Relaxed point defects in C2B5N5 (Pmma)

Each is one defect in a periodic cell, named by the atoms that it adds and removes. Nearby atoms may have rearranged, and its site needn't be the most stable one. Unless it was free, the lattice is the bulk crystal's, which may come from another functional.

One interstitial N atom (B120C48N121, charge -2, atomic moments summing to 0.7 μB), loosely relaxed in r2SCAN+rVV10:
289
Lattice="-6.572 0 8.6348 -6.572 0 -8.6348 0 -22.4636 0" pbc="T T T"
B -8.009 -18.721 -6.469
B -5.123 -18.725 -6.469
B -8.211 -8.736 -6.47
B -8.214 -6.229 -6.47
N -6.564 -18.551 -6.43
C -8.248 -1.218 -6.407
N -8.248 -12.485 -5.752
N -8.212 -9.986 -5.753
N -8.211 -7.484 -5.751
N -8.215 -4.979 -5.751
N -8.422 -20.046 -5.732
N -8.618 -17.479 -5.737
N -8.391 -14.981 -5.749
N -8.23 -2.466 -5.746
C -8.291 -0.013 -5.661
C -4.837 -21.256 -5.138
C -4.91 -1.217 -5.135
N -4.677 -18.726 -5.005
N -4.787 -16.238 -5.046
N -4.887 -13.74 -5.044
N -4.926 -11.24 -5.043
N -4.932 -8.74 -5.044
N -4.932 -6.242 -5.043
N -4.931 -3.751 -5.043
C -4.892 -22.458 -4.432
B -8.376 -19.989 -4.306
B -4.78 -19.964 -4.34
B -8.467 -17.472 -4.333
B -4.772 -17.497 -4.321
B -8.346 -14.988 -4.312
B -4.868 -15.007 -4.333
B -8.243 -12.49 -4.312
B -4.92 -12.499 -4.327
B -8.213 -9.989 -4.312
B -4.932 -9.992 -4.326
B -8.212 -7.489 -4.311
B -4.932 -7.489 -4.326
B -8.215 -4.993 -4.311
B -4.933 -4.989 -4.326
B -8.224 -2.499 -4.297
B -4.929 -2.488 -4.343
C -8.274 -0.015 -4.211
N -8.371 -18.724 -3.602
N -8.382 -16.225 -3.586
N -8.266 -13.731 -3.592
N -8.218 -11.235 -3.593
N -8.212 -8.738 -3.592
N -8.214 -6.243 -3.592
N -8.215 -3.756 -3.593
C -8.298 -21.267 -3.504
C -8.233 -1.226 -3.499
C -4.905 -0.003 -2.97
N -4.837 -20.018 -2.878
N -4.838 -17.499 -2.87
N -4.908 -14.996 -2.884
N -4.933 -12.493 -2.885
N -4.934 -9.99 -2.885
N -4.933 -7.485 -2.886
N -4.935 -4.976 -2.886
N -4.934 -2.46 -2.89
C -4.889 -21.25 -2.223
B -8.266 -18.754 -2.181
B -4.872 -18.754 -2.151
B -1.676 -18.752 -2.168
B -4.899 -16.252 -2.161
B -1.663 -16.251 -2.159
B -11.469 -16.247 -2.161
B -8.264 -16.248 -2.159
B -4.931 -13.752 -2.168
B -1.639 -13.75 -2.153
B -8.225 -13.743 -2.154
B -8.212 -11.239 -2.153
B -4.934 -11.246 -2.168
B -1.637 -11.244 -2.152
B -8.213 -8.735 -2.152
B -4.932 -8.738 -2.168
B -1.642 -8.737 -2.151
B -8.215 -6.23 -2.151
B -4.933 -6.228 -2.168
B -1.644 -6.227 -2.151
B -8.214 -3.721 -2.158
B -4.935 -3.716 -2.161
B -1.641 -3.715 -2.157
C -4.927 -1.214 -2.227
C -8.241 -21.259 -2.096
C -1.662 -21.247 -2.096
B -11.464 -18.754 -2.141
C -8.219 -1.221 -2.092
C -1.639 -1.21 -2.088
N -8.22 -20.019 -1.437
N -1.703 -20.015 -1.438
N -8.221 -17.502 -1.441
N -1.712 -17.497 -1.449
N -8.207 -14.989 -1.437
N -1.659 -14.993 -1.435
N -8.205 -12.486 -1.435
N -1.64 -12.491 -1.436
N -8.211 -9.985 -1.434
N -1.64 -9.988 -1.435
N -8.215 -7.484 -1.433
N -1.644 -7.484 -1.434
N -8.215 -4.979 -1.432
N -1.644 -4.975 -1.433
N -8.211 -2.466 -1.428
N -1.639 -2.458 -1.429
C -8.212 -0.008 -1.348
C -1.653 0.002 -1.345
C -11.422 -21.267 -0.819
C -4.917 -21.259 -0.809
C -11.484 -1.226 -0.82
C -4.935 -1.217 -0.814
N -11.361 -18.725 -0.719
N -4.937 -18.727 -0.714
N -11.358 -16.227 -0.733
N -4.945 -16.236 -0.719
N -11.46 -13.733 -0.727
N -4.942 -13.741 -0.724
N -11.497 -11.236 -0.725
N -4.933 -11.241 -0.726
N -11.502 -8.739 -0.726
N -4.929 -8.741 -0.728
N -11.503 -6.245 -0.727
N -4.93 -6.243 -0.728
N -11.503 -3.758 -0.727
N -4.934 -3.752 -0.725
C -11.441 -0.014 -0.109
C -4.935 -0.005 -0.105
B -11.345 -19.99 -0.014
B -8.184 -19.978 0.012
B -4.933 -19.977 -0.013
B -1.751 -19.956 0.025
B -11.274 -17.475 0.011
B -8.17 -17.485 -0.004
B -4.956 -17.486 0.004
B -1.777 -17.491 0.002
B -11.39 -14.99 -0.006
B -8.17 -14.992 0.001
B -4.954 -14.995 -0.002
B -1.704 -15.004 0.013
B -11.477 -12.492 -0.007
B -8.193 -12.491 0.004
B -4.94 -12.496 -0.007
B -1.654 -12.498 0.007
B -11.499 -9.99 -0.007
B -8.209 -9.989 0.007
B -4.93 -9.993 -0.01
B -1.64 -9.992 0.006
B -11.502 -7.49 -0.008
B -8.214 -7.489 0.008
B -4.928 -7.49 -0.01
B -1.643 -7.489 0.007
B -11.502 -4.995 -0.008
B -8.213 -4.992 0.008
B -4.931 -4.993 -0.009
B -1.645 -4.989 0.007
B -11.492 -2.5 -0.025
B -8.207 -2.496 0.021
B -4.937 -2.494 -0.023
B -1.645 -2.487 0.024
C -1.666 -22.457 0.116
C -8.193 -0.008 0.105
N -8.15 -18.727 0.713
N -1.841 -18.717 0.691
N -8.139 -16.234 0.717
N -1.784 -16.233 0.729
N -8.173 -13.736 0.721
N -1.69 -13.738 0.725
N -8.201 -11.237 0.723
N -1.646 -11.239 0.723
N -8.212 -8.738 0.726
N -1.64 -8.74 0.724
N -8.214 -6.242 0.727
N -1.644 -6.242 0.724
N -8.209 -3.753 0.724
N -1.646 -3.75 0.723
C -8.18 -21.261 0.808
C -1.709 -21.251 0.817
C -8.196 -1.22 0.815
C -1.659 -1.216 0.817
C -11.42 -0.017 1.341
C -4.947 -0.008 1.35
N -11.288 -20.047 1.412
N -4.964 -20.019 1.437
N -11.132 -17.48 1.414
N -4.999 -17.503 1.441
N -11.347 -14.985 1.431
N -4.977 -14.995 1.438
N -11.47 -12.487 1.433
N -4.946 -12.491 1.434
N -11.499 -9.986 1.434
N -4.93 -9.989 1.431
N -11.501 -7.484 1.433
N -4.927 -7.486 1.431
N -11.501 -4.978 1.432
N -4.93 -4.979 1.431
N -11.485 -2.465 1.424
N -4.94 -2.463 1.428
C -4.958 -21.255 2.095
C -11.372 -21.247 2.071
B -8.177 -18.755 2.147
B -11.283 -16.265 2.135
B -11.431 -13.749 2.149
B -4.928 -8.738 2.149
B -4.928 -6.231 2.149
C -11.464 -1.22 2.089
C -4.945 -1.22 2.093
C -8.181 -21.254 2.22
C -1.76 -21.245 2.243
B -4.97 -18.754 2.169
B -8.157 -16.252 2.156
B -4.994 -16.253 2.16
B -1.883 -16.263 2.183
B -8.18 -13.746 2.161
B -4.966 -13.748 2.154
B -1.722 -13.747 2.167
B -11.492 -11.242 2.151
B -8.202 -11.241 2.164
B -4.938 -11.243 2.151
B -1.65 -11.241 2.165
B -11.502 -8.736 2.15
B -8.211 -8.736 2.166
B -11.502 -6.228 2.151
B -8.212 -6.228 2.167
B -11.497 -3.718 2.156
B -8.207 -3.719 2.159
B -4.934 -3.721 2.156
B -1.648 -3.72 2.159
C -8.195 -1.219 2.225
N -8.173 -20.019 2.88
N -8.15 -17.502 2.874
N -8.171 -14.993 2.877
N -8.195 -12.489 2.88
N -8.208 -9.987 2.883
N -8.213 -7.484 2.885
N -8.21 -4.976 2.886
N -8.2 -2.462 2.889
C -8.19 -0.006 2.967
C -4.963 -21.262 3.507
C -4.946 -1.221 3.502
N -5.003 -18.728 3.602
N -5.018 -16.234 3.599
N -4.976 -13.737 3.593
N -4.942 -11.238 3.591
N -4.929 -8.741 3.589
N -4.929 -6.246 3.589
N -4.935 -3.756 3.592
C -4.95 -0.009 4.212
B -8.197 -19.976 4.33
B -4.965 -19.979 4.302
B -8.183 -17.485 4.312
B -4.987 -17.485 4.319
B -8.19 -14.993 4.318
B -4.985 -14.991 4.314
B -8.201 -12.493 4.321
B -4.953 -12.492 4.311
B -8.21 -9.991 4.324
B -4.934 -9.991 4.309
B -8.214 -7.489 4.326
B -4.929 -7.492 4.308
B -8.212 -4.99 4.326
B -4.932 -4.996 4.308
B -8.205 -2.491 4.34
B -4.938 -2.498 4.294
C -8.2 -0.005 4.422
N -8.191 -18.725 5.03
N -8.195 -16.235 5.034
N -8.2 -13.738 5.038
N -8.207 -11.239 5.041
N -8.213 -8.739 5.043
N -8.215 -6.241 5.043
N -8.21 -3.75 5.041
C -8.212 -21.258 5.125
C -8.204 -1.216 5.134
N -4.944 -12.486 5.75
N -4.934 -9.988 5.749
N -4.931 -7.487 5.749
N -4.934 -4.982 5.747
N -4.937 -2.469 5.742
C -4.935 -0.012 5.665
N -4.932 -20.018 5.751
N -4.938 -17.501 5.756
N -4.951 -14.989 5.751
C -4.908 -21.259 6.408
C -4.927 -1.225 6.407
B -4.928 -13.744 6.47
B -4.933 -11.241 6.47
B -4.931 -8.738 6.468
B -4.931 -6.232 6.467
B -4.933 -3.724 6.473

B in place of one N atom (B121C48N119, charge -2), loosely relaxed in r2SCAN+rVV10:
288
Lattice="-6.572 0 8.6348 -6.572 0 -8.6348 0 -22.4636 0" pbc="T T T"
C -5.123 -21.308 -6.515
B -8.188 -18.76 -6.488
B -8.198 -16.25 -6.477
B -4.939 -16.205 -6.47
B -8.205 -13.742 -6.476
B -8.209 -11.237 -6.475
B -8.21 -8.731 -6.475
B -8.206 -6.224 -6.475
B -8.209 -3.714 -6.481
C -8.242 -21.254 -6.412
B -5.161 -18.671 -6.417
C -8.224 -1.218 -6.416
N -8.254 -20.018 -5.75
N -8.195 -17.499 -5.758
N -8.201 -14.989 -5.757
N -8.207 -12.486 -5.757
N -8.211 -9.984 -5.757
N -8.208 -7.482 -5.756
N -8.207 -4.975 -5.757
N -8.223 -2.462 -5.75
C -8.244 -0.004 -5.67
C -5.021 -21.29 -5.099
C -4.922 -1.237 -5.12
N -4.978 -18.675 -4.976
N -4.911 -16.2 -5.019
N -4.908 -13.713 -5.031
N -4.925 -11.223 -5.036
N -4.929 -8.733 -5.038
N -4.915 -6.244 -5.038
N -4.897 -3.763 -5.035
C -4.936 -0.018 -4.391
B -8.25 -19.979 -4.306
B -4.987 -19.971 -4.331
B -8.21 -17.484 -4.321
B -4.914 -17.454 -4.284
B -8.202 -14.989 -4.318
B -4.905 -14.967 -4.308
B -8.207 -12.488 -4.316
B -4.918 -12.473 -4.315
B -8.212 -9.985 -4.316
B -4.93 -9.978 -4.317
B -8.209 -7.484 -4.316
B -4.925 -7.484 -4.319
B -8.206 -4.987 -4.317
B -4.907 -4.992 -4.319
B -8.217 -2.491 -4.302
B -4.901 -2.496 -4.337
C -8.247 -0.003 -4.218
N -8.24 -18.723 -3.602
N -8.21 -16.232 -3.599
N -8.206 -13.735 -3.599
N -8.212 -11.235 -3.598
N -8.213 -8.736 -3.598
N -8.207 -6.239 -3.598
N -8.21 -3.749 -3.6
C -8.26 -21.257 -3.507
C -8.233 -1.214 -3.508
N -4.929 -20.01 -2.871
N -4.904 -14.971 -2.865
N -4.923 -12.473 -2.874
N -4.933 -9.978 -2.877
N -4.927 -7.481 -2.878
N -4.911 -4.977 -2.878
N -4.902 -2.466 -2.877
C -4.913 -0.014 -2.946
N -4.893 -17.474 -2.844
C -4.923 -21.252 -2.21
B -8.261 -18.756 -2.167
B -8.228 -16.249 -2.159
B -11.493 -13.73 -2.161
B -8.213 -13.742 -2.158
B -4.917 -13.727 -2.154
B -8.214 -11.236 -2.158
B -4.93 -11.227 -2.157
B -1.641 -11.236 -2.158
B -8.213 -8.731 -2.157
B -4.931 -8.727 -2.16
B -11.49 -6.23 -2.165
B -8.207 -6.223 -2.158
B -4.919 -6.224 -2.161
B -11.482 -3.724 -2.161
B -8.213 -3.713 -2.165
B -4.907 -3.716 -2.152
C -4.907 -1.225 -2.205
C -8.266 -21.252 -2.099
C -1.62 -21.25 -2.098
B -4.913 -18.747 -2.143
B -4.902 -16.228 -2.141
C -8.239 -1.214 -2.098
C -1.618 -1.212 -2.096
N -8.28 -20.011 -1.434
N -1.609 -20.01 -1.434
N -8.251 -17.497 -1.441
N -1.638 -17.494 -1.443
N -8.222 -14.989 -1.44
N -1.642 -14.987 -1.441
N -8.214 -12.486 -1.44
N -1.641 -12.485 -1.44
N -8.215 -9.984 -1.44
N -1.642 -9.983 -1.439
N -8.21 -7.481 -1.439
N -1.638 -7.481 -1.439
N -8.206 -4.973 -1.44
N -1.627 -4.973 -1.44
N -8.223 -2.457 -1.434
N -1.622 -2.457 -1.434
C -8.259 -0.002 -1.352
C -1.614 -0.001 -1.351
C -11.557 -21.263 -0.846
C -4.923 -21.256 -0.8
N -11.591 -18.683 -0.773
C -11.504 -1.226 -0.817
C -4.913 -1.219 -0.798
N -4.919 -18.717 -0.707
N -11.516 -16.212 -0.723
N -4.916 -16.217 -0.704
N -11.489 -13.719 -0.722
N -4.923 -13.722 -0.714
N -11.497 -11.226 -0.722
N -4.931 -11.227 -0.717
N -11.5 -8.734 -0.723
N -4.93 -8.733 -0.72
N -11.487 -6.246 -0.725
N -4.92 -6.24 -0.72
N -11.473 -3.764 -0.727
N -4.91 -3.754 -0.716
B -11.716 -19.967 -0.104
C -11.55 -0.014 -0.097
C -4.921 -0.003 -0.092
B -8.316 -19.976 0.017
B -4.925 -19.975 -0.01
B -1.578 -19.974 0.021
B -11.579 -17.473 0.004
B -8.273 -17.483 -0.001
B -4.92 -17.475 0.006
B -1.639 -17.484 -0.001
B -11.496 -14.973 -0.001
B -8.23 -14.989 0
B -4.922 -14.974 0.007
B -1.639 -14.988 0.001
B -11.49 -12.476 -0.002
B -8.215 -12.487 0
B -4.928 -12.478 0.002
B -1.639 -12.487 0.001
B -11.499 -9.98 -0.003
B -8.213 -9.984 0.001
B -4.93 -9.98 -0.001
B -1.64 -9.985 0.001
B -11.493 -7.485 -0.004
B -8.208 -7.483 0.001
B -4.924 -7.482 -0.003
B -1.637 -7.483 0.002
B -11.477 -4.996 -0.005
B -8.204 -4.986 0
B -4.914 -4.99 -0.001
B -1.63 -4.986 0
B -11.483 -2.504 -0.024
B -8.221 -2.49 0.016
B -4.912 -2.496 -0.014
B -1.627 -2.489 0.017
C -8.266 -0.002 0.101
C -1.622 0 0.104
N -8.295 -18.72 0.715
N -1.654 -18.714 0.713
N -8.248 -16.231 0.718
N -1.643 -16.228 0.719
N -8.217 -13.734 0.718
N -1.638 -13.733 0.719
N -8.212 -11.234 0.719
N -1.64 -11.235 0.719
N -8.211 -8.735 0.719
N -1.64 -8.736 0.72
N -8.202 -6.238 0.719
N -1.634 -6.239 0.72
N -8.203 -3.749 0.717
N -1.633 -3.749 0.718
C -8.291 -21.255 0.81
C -1.628 -21.256 0.813
C -8.235 -1.214 0.809
C -1.639 -1.215 0.812
B -11.926 -20.026 1.439
N -4.931 -20.012 1.437
N -4.928 -17.489 1.442
N -11.481 -14.95 1.441
N -4.926 -14.977 1.443
N -11.486 -12.466 1.439
N -4.928 -12.478 1.441
N -11.498 -9.976 1.437
N -4.929 -9.98 1.439
N -11.493 -7.484 1.436
N -4.923 -7.482 1.437
N -11.474 -4.989 1.435
N -4.915 -4.978 1.438
N -11.475 -2.492 1.428
N -4.916 -2.465 1.434
C -11.576 -0.055 1.357
C -4.925 -0.006 1.355
N -11.599 -17.427 1.454
C -4.931 -21.254 2.099
C -11.507 -1.25 2.092
C -4.921 -1.222 2.098
C -8.275 -21.252 2.219
B -8.298 -18.756 2.15
B -4.928 -18.75 2.164
B -8.249 -16.248 2.158
B -4.925 -16.237 2.157
B -11.48 -13.716 2.161
B -8.217 -13.741 2.159
B -4.926 -13.731 2.16
B -11.494 -11.223 2.158
B -8.211 -11.235 2.159
B -4.929 -11.23 2.157
B -11.498 -8.728 2.157
B -8.209 -8.73 2.16
B -4.927 -8.729 2.156
B -11.484 -6.23 2.156
B -8.202 -6.223 2.16
B -4.919 -6.227 2.155
B -11.47 -3.732 2.163
B -8.204 -3.713 2.153
B -4.914 -3.719 2.162
C -8.231 -1.215 2.219
N -8.271 -20.013 2.883
N -8.261 -17.497 2.875
N -8.223 -14.988 2.876
N -8.21 -12.485 2.877
N -8.21 -9.983 2.878
N -8.205 -7.481 2.878
N -8.198 -4.973 2.878
N -8.208 -2.458 2.884
C -8.244 -0.002 2.964
C -4.934 -21.258 3.504
C -4.922 -1.224 3.502
N -4.926 -18.715 3.593
N -4.92 -16.218 3.591
N -4.924 -13.723 3.598
N -4.929 -11.229 3.596
N -4.928 -8.735 3.595
N -4.921 -6.244 3.594
N -4.914 -3.759 3.595
C -4.928 -0.011 4.211
B -8.244 -19.976 4.331
B -4.931 -19.976 4.295
B -8.239 -17.482 4.314
B -4.918 -17.471 4.306
B -8.218 -14.987 4.317
B -4.92 -14.977 4.315
B -8.211 -12.487 4.318
B -4.926 -12.478 4.316
B -8.211 -9.984 4.319
B -4.93 -9.981 4.315
B -8.206 -7.483 4.319
B -4.925 -7.485 4.313
B -8.2 -4.986 4.318
B -4.916 -4.994 4.314
B -8.207 -2.489 4.334
B -4.916 -2.501 4.297
C -8.222 -0.001 4.418
N -8.227 -18.72 5.033
N -8.218 -16.23 5.034
N -8.212 -13.733 5.035
N -8.212 -11.234 5.036
N -8.211 -8.735 5.037
N -8.202 -6.238 5.037
N -8.199 -3.748 5.034
C -8.217 -21.254 5.127
C -8.204 -1.212 5.126
N -4.935 -20.015 5.733
N -4.916 -17.474 5.734
N -4.913 -2.474 5.742
C -4.925 -0.02 5.65
N -4.919 -14.974 5.753
N -4.925 -12.476 5.754
N -4.931 -9.981 5.754
N -4.926 -7.485 5.752
N -4.914 -4.984 5.751
C -4.936 -21.271 6.392
C -4.923 -1.23 6.412
B -8.201 -18.754 6.47
B -4.945 -18.735 6.457
B -8.211 -16.247 6.475
B -4.926 -16.234 6.473
B -8.212 -13.741 6.476
B -4.927 -11.23 6.474
B -8.212 -8.73 6.478
B -4.928 -8.731 6.472
B -8.204 -6.223 6.478
B -8.195 -3.712 6.471

B in place of one N atom (B121C48N119, charge -1, atomic moments summing to 0.5 μB), loosely relaxed in r2SCAN+rVV10:
288
Lattice="-6.572 0 8.6348 -6.572 0 -8.6348 0 -22.4636 0" pbc="T T T"
C -5.09 -21.326 -6.504
B -8.209 -16.247 -6.477
B -4.939 -16.2 -6.466
B -8.204 -13.741 -6.477
B -8.206 -11.237 -6.477
B -8.207 -8.732 -6.477
B -8.204 -6.226 -6.476
B -8.207 -3.716 -6.483
C -8.253 -21.254 -6.415
B -5.127 -18.66 -6.409
C -8.225 -1.217 -6.416
N -8.261 -20.016 -5.753
N -8.217 -17.499 -5.759
N -8.204 -14.99 -5.758
N -8.204 -12.487 -5.759
N -8.207 -9.985 -5.759
N -8.206 -7.481 -5.758
N -8.204 -4.973 -5.758
N -8.217 -2.458 -5.751
C -8.242 -0.004 -5.671
C -5.015 -21.293 -5.096
C -4.919 -1.235 -5.117
N -4.99 -18.67 -4.974
N -4.914 -16.197 -5.018
N -4.908 -13.711 -5.029
N -4.922 -11.222 -5.033
N -4.926 -8.732 -5.035
N -4.914 -6.244 -5.036
N -4.899 -3.762 -5.032
C -4.94 -0.025 -4.388
B -8.252 -19.977 -4.306
B -4.993 -19.967 -4.33
B -8.221 -17.482 -4.32
B -4.925 -17.444 -4.28
B -8.205 -14.988 -4.318
B -4.907 -14.961 -4.305
B -8.205 -12.488 -4.319
B -4.917 -12.47 -4.312
B -8.208 -9.986 -4.319
B -4.927 -9.977 -4.314
B -8.206 -7.485 -4.318
B -4.922 -7.485 -4.316
B -8.204 -4.99 -4.318
B -4.908 -4.997 -4.315
B -8.215 -2.493 -4.302
B -4.903 -2.504 -4.329
C -8.242 -0.004 -4.217
N -8.243 -18.723 -3.603
N -8.213 -16.233 -3.599
N -8.205 -13.735 -3.6
N -8.208 -11.236 -3.601
N -8.209 -8.736 -3.6
N -8.204 -6.239 -3.599
N -8.207 -3.749 -3.601
C -8.253 -21.257 -3.511
C -8.229 -1.215 -3.508
N -4.94 -20.009 -2.874
N -4.907 -14.969 -2.863
N -4.922 -12.471 -2.871
N -4.93 -9.977 -2.874
N -4.924 -7.48 -2.876
N -4.912 -4.978 -2.875
N -4.907 -2.468 -2.875
C -4.923 -0.016 -2.942
N -4.905 -17.472 -2.844
C -4.932 -21.252 -2.213
B -8.253 -18.754 -2.168
B -1.649 -18.752 -2.168
B -8.226 -16.247 -2.159
B -1.645 -16.246 -2.159
B -11.493 -13.729 -2.158
B -8.211 -13.741 -2.159
B -4.917 -13.723 -2.15
B -11.497 -11.229 -2.157
B -8.21 -11.236 -2.16
B -4.927 -11.225 -2.153
B -11.498 -8.73 -2.159
B -8.21 -8.732 -2.16
B -4.928 -8.728 -2.156
B -11.49 -6.229 -2.161
B -8.205 -6.226 -2.159
B -4.918 -6.227 -2.157
B -11.483 -3.723 -2.158
B -8.209 -3.716 -2.165
C -4.914 -1.228 -2.207
C -8.255 -21.252 -2.1
C -1.645 -21.251 -2.1
B -4.924 -18.742 -2.143
B -4.909 -16.223 -2.139
B -4.91 -3.723 -2.148
C -8.231 -1.216 -2.097
C -1.634 -1.215 -2.098
N -8.266 -20.014 -1.435
N -1.645 -20.013 -1.437
N -8.245 -17.5 -1.441
N -1.651 -17.498 -1.441
N -8.219 -14.99 -1.441
N -1.642 -14.989 -1.441
N -8.211 -12.486 -1.442
N -1.639 -12.486 -1.442
N -8.212 -9.984 -1.442
N -1.64 -9.983 -1.441
N -8.208 -7.481 -1.441
N -1.637 -7.481 -1.44
N -8.205 -4.973 -1.44
N -1.63 -4.973 -1.44
N -8.218 -2.457 -1.434
N -1.631 -2.457 -1.434
C -8.246 -0.002 -1.355
C -1.64 -0.002 -1.355
C -11.565 -21.266 -0.86
C -4.932 -21.257 -0.803
N -11.591 -18.69 -0.774
C -11.502 -1.22 -0.817
C -4.919 -1.222 -0.8
N -4.929 -18.715 -0.708
N -11.513 -16.216 -0.72
N -4.92 -16.216 -0.703
N -11.489 -13.72 -0.718
N -4.922 -13.721 -0.711
N -11.495 -11.225 -0.718
N -4.927 -11.226 -0.714
N -11.497 -8.732 -0.719
N -4.927 -8.733 -0.716
N -11.487 -6.241 -0.722
N -4.919 -6.24 -0.718
N -11.476 -3.757 -0.724
N -4.913 -3.754 -0.714
B -11.702 -19.969 -0.119
C -11.551 -0.009 -0.108
C -4.928 -0.006 -0.098
B -8.285 -19.977 0.015
B -4.935 -19.974 -0.014
B -1.64 -19.976 0.015
B -11.573 -17.473 0.004
B -8.258 -17.482 -0.001
B -4.927 -17.471 0.005
B -1.653 -17.483 -0.001
B -11.495 -14.971 0.002
B -8.225 -14.987 0
B -4.923 -14.971 0.009
B -1.64 -14.987 0
B -11.489 -12.474 0.002
B -8.212 -12.487 -0.002
B -4.925 -12.475 0.006
B -1.636 -12.487 -0.001
B -11.496 -9.978 0.001
B -8.21 -9.985 -0.002
B -4.927 -9.979 0.004
B -1.638 -9.986 -0.001
B -11.492 -7.484 -0.001
B -8.206 -7.485 -0.001
B -4.922 -7.485 0.001
B -1.636 -7.485 0
B -11.479 -4.994 -0.002
B -8.203 -4.989 -0.001
B -4.915 -4.994 0.001
B -1.631 -4.989 0
B -11.483 -2.502 -0.02
B -8.216 -2.492 0.016
B -4.916 -2.499 -0.012
B -1.634 -2.491 0.016
C -8.248 -0.003 0.1
C -1.649 -0.001 0.101
N -8.274 -18.723 0.715
N -1.675 -18.721 0.714
N -8.239 -16.232 0.719
N -1.648 -16.232 0.718
N -8.214 -13.734 0.717
N -1.636 -13.734 0.717
N -8.21 -11.235 0.716
N -1.637 -11.235 0.717
N -8.208 -8.736 0.717
N -1.637 -8.736 0.718
N -8.202 -6.239 0.718
N -1.633 -6.238 0.718
N -8.203 -3.748 0.716
N -1.633 -3.748 0.717
C -8.265 -21.257 0.808
C -1.664 -21.257 0.809
C -8.228 -1.214 0.809
C -1.647 -1.213 0.809
B -11.853 -20.028 1.441
N -4.938 -20.012 1.432
N -4.933 -17.489 1.442
N -11.482 -14.951 1.444
N -4.926 -14.976 1.444
N -11.485 -12.465 1.442
N -4.924 -12.477 1.445
N -11.495 -9.975 1.441
N -4.925 -9.979 1.443
N -11.491 -7.481 1.439
N -4.921 -7.481 1.44
N -11.475 -4.985 1.438
N -4.915 -4.977 1.44
N -11.477 -2.49 1.431
N -4.92 -2.464 1.434
C -11.566 -0.054 1.365
C -4.931 -0.007 1.351
N -11.59 -17.429 1.457
C -4.936 -21.254 2.093
B -1.65 -18.755 2.148
C -11.503 -1.254 2.097
C -4.925 -1.222 2.092
C -8.255 -21.253 2.219
B -8.275 -18.753 2.15
B -4.934 -18.748 2.16
B -8.239 -16.245 2.159
B -4.927 -16.233 2.156
B -11.48 -13.713 2.163
B -8.214 -13.74 2.157
B -4.924 -13.729 2.164
B -11.492 -11.222 2.161
B -8.209 -11.236 2.157
B -4.925 -11.229 2.162
B -11.495 -8.727 2.159
B -8.207 -8.732 2.158
B -4.924 -8.729 2.161
B -11.484 -6.231 2.158
B -8.202 -6.226 2.158
B -4.918 -6.229 2.158
B -11.472 -3.735 2.166
B -8.204 -3.716 2.152
B -4.916 -3.722 2.163
C -8.224 -1.217 2.219
N -8.255 -20.015 2.881
N -8.248 -17.498 2.875
N -8.219 -14.988 2.876
N -8.209 -12.486 2.876
N -8.208 -9.984 2.876
N -8.204 -7.481 2.876
N -8.199 -4.973 2.877
N -8.209 -2.458 2.884
C -8.235 -0.004 2.963
C -4.935 -21.259 3.498
C -4.924 -1.225 3.498
N -4.931 -18.715 3.59
N -4.923 -16.218 3.591
N -4.922 -13.724 3.602
N -4.926 -11.228 3.601
N -4.925 -8.734 3.599
N -4.919 -6.241 3.597
N -4.916 -3.756 3.596
C -4.928 -0.012 4.2
B -8.242 -19.975 4.33
B -4.934 -19.974 4.287
B -8.235 -17.48 4.314
B -4.923 -17.468 4.304
B -8.216 -14.986 4.317
B -4.921 -14.976 4.317
B -8.21 -12.486 4.316
B -4.924 -12.478 4.32
B -8.209 -9.985 4.316
B -4.927 -9.981 4.319
B -8.206 -7.485 4.317
B -4.923 -7.485 4.317
B -8.201 -4.99 4.316
B -4.916 -4.994 4.316
B -8.207 -2.493 4.334
B -4.917 -2.501 4.297
C -8.224 -0.003 4.418
N -8.232 -18.721 5.032
N -8.219 -16.231 5.035
N -8.21 -13.734 5.035
N -8.21 -11.235 5.035
N -8.209 -8.736 5.035
N -8.203 -6.239 5.036
N -8.201 -3.75 5.035
C -8.227 -21.255 5.124
C -8.21 -1.214 5.125
C -4.926 -0.019 5.643
N -4.94 -20.015 5.726
N -4.919 -17.478 5.733
N -4.914 -2.467 5.743
N -4.919 -14.977 5.756
N -4.924 -12.477 5.759
N -4.928 -9.979 5.758
N -4.924 -7.482 5.756
N -4.915 -4.979 5.754
C -4.944 -21.269 6.379
B -4.949 -18.735 6.45
C -4.923 -1.224 6.405
B -4.926 -16.234 6.474
B -8.211 -13.741 6.476
B -8.211 -11.236 6.475
B -8.21 -8.732 6.475
B -8.205 -6.226 6.476
B -8.201 -3.716 6.47
